Relaxed crystal structures

Ni3Se4O10Cl2 (C2/m), relaxed in r2SCAN+U:
{"group": "C2/m", "cell": {"a": 7.263, "b": 13.847, "c": 5.771, "beta": 106.79}, "sites": [["Ni", "2a", 0, 0, 0], ["Ni", "4h", 0, 0.1272, 0.5], ["Se", "8j", 0.1517, 0.338, 0.7769], ["Cl", "4i", 0.2031, 0, 0.7438], ["O", "4h", 0, 0.3879, 0.5], ["O", "8j", 0.1405, 0.1095, 0.2345], ["O", "8j", 0.1854, 0.2236, 0.7109]]}

Mg3Se4O10Cl2 (C2/m), relaxed in r2SCAN+U:
{"group": "C2/m", "cell": {"a": 7.319, "b": 14.126, "c": 5.831, "beta": 107.43}, "sites": [["Mg", "2a", 0, 0, 0], ["Mg", "4h", 0, 0.1327, 0.5], ["Se", "8j", 0.1532, 0.3399, 0.7758], ["Cl", "4i", 0.2133, 0, 0.7505], ["O", "4h", 0, 0.3885, 0.5], ["O", "8j", 0.142, 0.1085, 0.2374], ["O", "8j", 0.182, 0.2274, 0.7103]]}

NiSeO4·H2O (C2/c), relaxed in r2SCAN+U:
{"group": "C2/c", "cell": {"a": 6.925, "b": 8.039, "c": 7.558, "beta": 117.49}, "sites": [["Ni", "4a", 0, 0, 0], ["H", "8f", 0.1295, 0.1973, 0.2995], ["Se", "4e", 0, 0.6656, 0.25], ["O", "4e", 0, 0.1237, 0.25], ["O", "8f", 0.1229, 0.2165, 0.6523], ["O", "8f", 0.1851, 0.4489, 0.9256]]}
